Relaxed point defects in Al2BiP (I-42d)

Each is one defect in a periodic cell, named by the atoms that it adds and removes. Nearby atoms may have rearranged, and its site needn't be the most stable one. Unless it was free, the lattice is the bulk crystal's, which may come from another functional.

One interstitial Zn atom (Al64Bi32P32Zn, charge +1, atomic moments summing to 0.5 μB), relaxed in r2SCAN+rVV10:
129
Lattice="0 -11.8027 -11.6503 -11.8027 0 -11.6503 11.8027 0 -11.6503" pbc="T T T"
P -2.924 -11.796 -32.031
Al -1.451 -10.609 -30.569
P -5.897 -11.796 -29.095
Bi -2.949 -8.854 -29.126
P 0 -5.903 -29.108
Al -4.701 -10.315 -27.65
Al 1.191 -10.322 -27.665
Al -1.186 -7.39 -27.666
P -5.894 -8.851 -26.19
P 0.002 -8.854 -26.204
P 5.899 -8.852 -26.194
Bi 2.947 -5.9 -26.206
P -0.005 -2.955 -26.193
Al -1.469 -10.044 -24.75
Al 4.374 -10.019 -24.785
Al -4.371 -7.684 -24.778
Al 1.473 -7.661 -24.753
Al -1.485 -4.155 -24.753
Al -7.377 -10.043 -24.743
Bi 0.01 -11.799 -23.288
Bi 5.897 -11.745 -23.289
P -8.852 -8.863 -23.28
P -2.934 -8.858 -23.281
P 2.939 -8.846 -23.285
P 8.857 -8.843 -23.283
Bi -5.89 -5.96 -23.279
Bi -0.005 -5.905 -23.291
P -2.958 -2.97 -23.273
P 2.948 -2.954 -23.281
Bi -0.003 -0.006 -23.3
Al -10.043 -10.346 -21.838
Al -4.132 -10.341 -21.842
Al 1.751 -10.315 -21.829
Al 7.695 -10.309 -21.814
Al -7.689 -7.399 -21.807
Al -1.744 -7.387 -21.828
Al 4.138 -7.364 -21.845
Al -4.07 -4.51 -21.772
Al 1.762 -4.437 -21.836
Al -1.755 -1.476 -21.841
P -2.944 -11.8 -20.375
Bi -5.89 -8.854 -20.387
Bi 0.004 -8.851 -20.357
Bi 5.896 -8.852 -20.391
P 2.951 -5.905 -20.377
Bi -0.004 -2.955 -20.386
P 2.949 -0.004 -20.376
P 2.921 -11.755 -20.318
P -2.911 -5.948 -20.314
Bi -5.9 -2.952 -20.235
Al -7.374 -10.61 -18.936
Al -1.47 -10.62 -18.914
Al 4.441 -10.587 -18.893
Al -10.347 -7.102 -18.918
Al -4.435 -7.115 -18.892
Al 1.476 -7.081 -18.913
Al 7.379 -7.097 -18.938
Al -7.433 -4.776 -18.874
Al -1.443 -4.71 -18.895
Al 4.437 -4.717 -18.934
Al 1.463 -1.189 -18.931
Al -4.366 -1.125 -18.876
P -5.896 -11.789 -17.482
Bi -8.85 -8.854 -17.473
P 5.903 -5.917 -17.482
Bi -2.947 -2.955 -17.451
Bi 2.941 -2.96 -17.491
Bi -8.852 -2.943 -17.452
P 0.005 -0.004 -17.458
P -0.008 -11.801 -17.44
Bi -2.942 -8.863 -17.448
Bi 2.95 -8.838 -17.448
P -5.901 -5.907 -17.446
P 0.016 -5.901 -17.437
Al 7.097 -4.424 -16.068
Al 4.713 -1.481 -16.07
Al -4.727 -10.319 -16.012
Al 1.188 -10.319 -15.999
Al -7.097 -7.389 -16.003
Al -1.181 -7.383 -15.998
Al 4.734 -7.383 -16.008
Al -10.62 -4.425 -16.005
Al -4.717 -4.42 -15.993
Al 1.202 -4.411 -15.997
Al -7.081 -1.48 -15.994
Al -1.176 -1.479 -16.001
Bi -2.946 -11.78 -14.56
Bi -2.947 -5.901 -14.551
Bi 2.959 -5.917 -14.551
Bi 8.847 -5.894 -14.584
P 5.906 -2.951 -14.632
Bi -8.852 0 -14.551
Bi -2.943 -0.002 -14.552
Bi 2.959 -0.015 -14.584
P 0.005 -8.85 -14.538
P -5.899 -2.95 -14.534
P 0.01 -2.948 -14.538
Al 7.383 -1.773 -13.161
Al -1.475 -10.029 -13.088
Al -4.421 -7.662 -13.094
Al 1.485 -7.671 -13.085
Al -7.387 -4.14 -13.092
Al -1.477 -4.134 -13.093
Al 4.436 -4.121 -13.146
Al -10.32 -1.77 -13.096
Al -4.411 -1.763 -13.09
Al 1.488 -1.748 -13.097
Bi -5.897 -5.898 -11.644
Bi 0.009 -5.895 -11.646
P -2.943 -2.949 -11.629
P 2.96 -2.931 -11.619
Bi -5.899 -0.003 -11.643
Zn 5.921 -2.947 -11.343
Al -1.754 -7.362 -10.187
Al -4.133 -4.432 -10.186
Al 1.761 -4.425 -10.186
Al -7.664 -1.471 -10.186
Al -1.756 -1.466 -10.183
Al 4.079 -1.393 -10.126
Bi 0.001 -8.855 -8.742
P -2.943 -5.899 -8.726
P 2.929 -5.911 -8.726
Bi -5.899 -2.951 -8.737
Bi 0.008 -2.947 -8.732
Al -1.457 -4.717 -7.28
Al -4.43 -1.186 -7.284
Al 1.451 -1.189 -7.249
Bi -2.935 -2.943 -5.841
Al -1.192 -1.49 -4.353

One interstitial C atom (Al24Bi12CP12, charge +2), relaxed in r2SCAN+rVV10:
49
Lattice="2.9507 -8.8521 -5.8252 2.9507 8.8521 -5.8252 8.8521 -2.9507 5.8252" pbc="T T T"
Bi 5.968 -2.925 -8.764
P 8.632 0.093 -8.706
Bi 5.811 3.035 -8.735
Al 4.404 -4.649 -7.399
Al 4.456 1.197 -7.253
Al 7.334 -1.219 -7.213
Bi 8.972 -2.964 -5.879
Bi 2.978 -2.936 -5.864
P 5.792 5.827 -5.885
P 5.815 -5.748 -5.836
P 5.905 -0.002 -5.791
Bi 2.984 2.928 -5.806
Al 6.967 -4.197 -4.453
Al 4.611 -7.216 -4.398
Al 13.174 -4.257 -4.355
Al 10.643 -1.454 -4.355
Al 7.118 1.458 -4.364
Al 4.65 -1.367 -4.316
Al 4.736 4.353 -4.322
Bi 8.597 -5.986 -3.18
P 11.856 -2.917 -2.937
P 5.884 -2.819 -2.872
Bi 8.9 0.063 -2.88
P 5.978 2.913 -2.883
Bi 3.092 0.16 -2.705
Al 10.399 -4.246 -1.623
Al 10.311 -9.864 -1.511
Al 7.305 -7.725 -1.492
Al 4.423 -4.112 -1.493
Al 7.534 -1.788 -1.466
Al 1.479 -1.679 -1.501
Al 10.494 1.783 -1.498
Al 4.625 1.978 -1.061
Al 7.015 3.424 -0.832
Bi 5.899 -5.873 -0.056
P 8.961 -3.035 -0.068
P 8.815 -8.794 -0.015
P 9.193 3.108 -0.048
Bi 5.638 -0.523 0.144
C 6.131 1.899 0.383
Al 7.922 1.565 1.153
Al 10.014 -7.287 1.404
Al 7.643 -4.389 1.377
Al 10.104 -1.51 1.468
Al 3.589 -1.64 1.665
Bi 5.93 -2.591 2.637
P 8.866 -5.791 2.849
P 8.822 0.071 2.769
Bi 8.863 -2.802 5.704

One interstitial C atom (Al24Bi12CP12, charge +4), loosely relaxed in r2SCAN+rVV10:
49
Lattice="2.9507 -8.8521 -5.8252 2.9507 8.8521 -5.8252 8.8521 -2.9507 5.8252" pbc="T T T"
Bi 5.914 -3.004 -8.838
Bi 5.869 2.992 -8.7
Al 4.547 0.807 -7.772
Al 7.347 -1.15 -7.444
Al 4.433 -4.66 -7.289
C 5.908 -0.064 -6.712
P 5.855 -5.782 -5.76
Bi 2.971 -2.88 -5.829
Bi 8.738 -2.822 -5.847
P 5.93 5.856 -5.777
Bi 3.433 2.318 -5.665
Bi 8.85 2.818 -5.728
P 5.495 0.414 -5.119
Al 13.106 -4.519 -4.558
Al 10.676 -1.486 -4.559
Al 4.81 -7.332 -4.31
Al 7.061 -4.316 -4.339
Al 4.786 4.363 -4.329
Al 4.473 -1.547 -4.032
Al 7.264 1.56 -3.939
P 11.755 -3.095 -3.216
P 5.961 -8.841 -2.946
Bi 8.77 -5.853 -2.92
P 11.822 2.9 -2.89
P 5.843 -2.978 -2.789
Bi 9.012 -0.249 -2.798
Bi 2.727 0.25 -2.728
P 5.924 3.043 -2.727
Al 10.381 -9.984 -1.578
Al 10.134 1.848 -1.632
Al 7.392 -7.671 -1.462
Al 10.328 -4.151 -1.542
Al 1.463 -1.921 -1.379
Al 7.307 -1.802 -1.351
Al 7.383 4.309 -1.372
Al 4.468 -4.234 -1.315
Al 4.444 1.883 -1.299
P 8.925 -8.839 -0.087
Bi 0.167 0.151 -0.086
P 8.823 2.941 -0.057
P 8.84 -3.03 -0.026
Bi 5.885 0.024 0.009
Al 10.035 -7.37 1.398
Al 9.859 -1.461 1.384
Al 7.647 -4.463 1.477
Al 4.172 -1.472 1.462
Al 7.589 1.567 1.452
P 8.873 0.127 2.827
Bi 5.943 -2.927 2.903

One interstitial C atom (Al24Bi12CP12), loosely relaxed in r2SCAN+rVV10:
49
Lattice="2.9507 -8.8521 -5.8252 2.9507 8.8521 -5.8252 8.8521 -2.9507 5.8252" pbc="T T T"
Bi 5.921 -0.077 -11.564
Bi 5.989 -2.997 -8.663
P 8.922 -0.025 -8.668
Bi 5.96 2.888 -8.664
Al 4.456 1.082 -7.292
Al 4.503 -4.766 -7.224
Al 7.373 -1.143 -7.237
P 5.949 -5.975 -5.763
Bi 3.01 -3.005 -5.78
P 5.9 -0.023 -5.78
P 11.875 -0.013 -5.753
P 5.953 5.855 -5.752
Bi 8.925 2.902 -5.747
Bi 8.744 -2.792 -5.619
Al 4.576 4.354 -4.493
Al 13.017 -4.691 -4.38
Al 4.749 -7.439 -4.31
Al 7.093 -4.504 -4.267
Al 4.767 -1.536 -4.317
Al 10.726 -1.488 -4.263
Al 7.142 1.412 -4.311
P 5.656 2.84 -3.085
Bi 8.979 -5.951 -2.944
P 11.869 -3.092 -2.936
Bi 2.992 -0.085 -2.855
P 5.923 -3.011 -2.829
Bi 8.915 -0.024 -2.783
P 11.862 2.86 -2.781
Bi 8.963 5.855 -2.748
Al 6.602 4.435 -1.703
Al 10.456 -9.997 -1.352
Al 7.479 -7.671 -1.418
Al 4.469 -4.199 -1.367
Al 10.373 -4.189 -1.409
Al 1.532 -1.801 -1.385
Al 7.433 -1.84 -1.386
Al 4.446 1.649 -1.382
P 8.536 3.342 -1.288
Al 10.334 1.816 -1.223
Bi 11.763 -0.15 -0.086
P 8.893 -3.043 0.083
Bi 6.085 0.007 0.108
C 9.27 2.789 0.253
Al 8.022 1.662 1.378
Al 4.197 -1.499 1.53
Al 10.091 -1.546 1.524
Al 10.114 -7.406 1.557
Al 7.742 -4.53 1.569
P 8.932 0.007 2.918

One interstitial C atom (Al24Bi12CP12, charge -2), loosely relaxed in r2SCAN+rVV10:
49
Lattice="2.9507 -8.8521 -5.8252 2.9507 8.8521 -5.8252 8.8521 -2.9507 5.8252" pbc="T T T"
Bi 5.922 -2.9 -8.652
P 8.793 -0.067 -8.665
Al 4.057 1.448 -7.614
Al 4.425 -4.708 -7.25
Al 7.17 -1.007 -7.027
P 5.956 0.932 -6.532
Bi 8.792 -2.987 -5.979
P 5.887 -5.936 -5.788
Bi 3.041 -2.812 -5.849
P 5.918 5.869 -5.792
Bi 2.967 8.825 -5.802
Bi 8.81 2.828 -5.689
C 6.316 -0.473 -5.294
Al 10.503 -1.48 -4.51
Al 12.987 -4.471 -4.364
Al 7.134 -4.436 -4.368
Al 4.692 -7.398 -4.286
Al 4.989 -1.469 -4.34
Al 6.995 1.106 -4.343
Al 4.74 4.395 -4.309
Bi 2.899 -5.736 -3.062
P 11.644 -2.966 -3.097
Bi 3.02 -0.051 -2.952
Bi 8.862 -5.929 -2.894
P 5.92 2.818 -2.949
Bi 8.862 5.856 -2.903
P 5.944 -3.048 -2.824
Bi 8.944 -0.019 -2.838
Al 7.328 -7.662 -1.462
Al 10.328 -4.113 -1.49
Al 7.356 4.057 -1.477
Al 10.322 -10.069 -1.436
Al 4.448 -4.237 -1.382
Al 1.519 -1.774 -1.45
Al 7.422 -1.788 -1.439
Al 4.409 1.745 -1.438
Al 10.336 1.812 -1.431
P 8.846 -8.827 -0.038
P 8.883 -2.966 0.026
Bi 5.9 -0.036 0.013
P 8.827 2.93 -0.005
Bi 11.735 0.095 0.052
Al 10.032 -7.232 1.321
Al 7.67 -4.457 1.429
Al 4.127 -1.487 1.52
Al 10.063 -1.496 1.494
Al 7.675 1.442 1.469
P 8.866 -5.881 2.914
P 8.858 -0.029 2.941

One interstitial C atom (Al24Bi12CP12, charge -1, atomic moments summing to 0.5 μB), loosely relaxed in r2SCAN+rVV10:
49
Lattice="2.9507 -8.8521 -5.8252 2.9507 8.8521 -5.8252 8.8521 -2.9507 5.8252" pbc="T T T"
P 8.822 -0.082 -8.685
Bi 5.938 -2.892 -8.629
Al 4.039 1.546 -7.564
Al 4.432 -4.714 -7.249
Al 7.284 -1.062 -7.013
P 5.962 0.812 -6.58
Bi 8.82 -3.018 -5.91
P 5.889 -5.941 -5.783
Bi 3.06 -2.807 -5.849
Bi 8.783 2.822 -5.759
P 5.898 5.869 -5.812
Bi 2.963 8.822 -5.815
C 6.306 -0.447 -5.314
Al 10.553 -1.489 -4.495
Al 4.701 -7.424 -4.302
Al 7.119 -4.458 -4.342
Al 13.003 -4.454 -4.346
Al 4.969 -1.442 -4.317
Al 7.033 1.144 -4.324
Al 4.732 4.426 -4.297
Bi 2.902 -5.755 -3.087
P 11.692 -2.943 -3.043
P 5.912 2.825 -2.958
Bi 8.874 -5.926 -2.881
Bi 3.006 -0.036 -2.947
Bi 8.844 5.863 -2.904
P 5.929 -3.04 -2.834
Bi 8.954 -0.047 -2.839
Al 7.348 -7.685 -1.483
Al 10.335 -4.107 -1.478
Al 1.501 -1.773 -1.467
Al 7.353 4.062 -1.488
Al 10.324 -10.069 -1.446
Al 4.411 -4.22 -1.415
Al 7.397 -1.794 -1.436
Al 4.406 1.747 -1.439
Al 10.313 1.837 -1.439
P 8.854 -8.832 -0.041
P 8.853 -2.982 0.021
Bi 5.903 -0.024 0.004
P 8.821 2.953 0.007
Bi 11.69 0.127 0.094
Al 10.039 -7.232 1.313
Al 7.628 -4.465 1.44
Al 4.133 -1.498 1.484
Al 10.029 -1.515 1.498
Al 7.673 1.447 1.469
P 8.853 -5.888 2.898
P 8.854 -0.023 2.942

One interstitial C atom (Al24Bi12CP12, charge +1, atomic moments summing to 0.6 μB), loosely relaxed in r2SCAN+rVV10:
49
Lattice="2.9507 -8.8521 -5.8252 2.9507 8.8521 -5.8252 8.8521 -2.9507 5.8252" pbc="T T T"
Bi 5.933 -0.076 -11.57
P 8.928 -0.033 -8.666
Bi 5.972 2.891 -8.668
Bi 5.977 -2.988 -8.643
Al 4.474 1.089 -7.296
Al 4.493 -4.771 -7.217
Al 7.383 -1.138 -7.227
P 5.944 -5.976 -5.764
Bi 3.009 -3.002 -5.777
P 5.913 -0.013 -5.76
P 11.878 -0.009 -5.757
Bi 8.933 2.897 -5.759
P 5.964 5.872 -5.773
Bi 8.757 -2.802 -5.615
Al 4.576 4.412 -4.501
Al 13.029 -4.669 -4.375
Al 4.759 -7.447 -4.308
Al 7.098 -4.515 -4.273
Al 4.775 -1.543 -4.325
Al 10.765 -1.509 -4.282
Al 7.17 1.427 -4.314
P 5.633 2.82 -3.12
Bi 8.982 -5.949 -2.942
P 11.883 -3.094 -2.923
Bi 3.009 -0.07 -2.882
P 5.935 -3.017 -2.835
Bi 8.941 -0.073 -2.787
P 11.875 2.854 -2.777
Bi 8.983 5.826 -2.736
Al 6.56 4.454 -1.762
Al 7.485 -7.678 -1.426
Al 4.475 -4.199 -1.372
Al 10.377 -4.192 -1.408
Al 7.417 -1.852 -1.364
Al 1.539 -1.779 -1.406
Al 4.433 1.655 -1.384
Al 10.456 -9.999 -1.34
P 8.492 3.343 -1.274
Al 10.332 1.873 -1.21
Bi 11.73 -0.176 -0.041
P 8.884 -3.058 0.087
Bi 6.077 0.004 0.113
C 9.238 2.824 0.263
Al 8.008 1.664 1.381
Al 10.03 -1.563 1.548
Al 4.195 -1.506 1.536
Al 10.122 -7.414 1.554
Al 7.747 -4.556 1.561
P 8.911 0.013 2.926
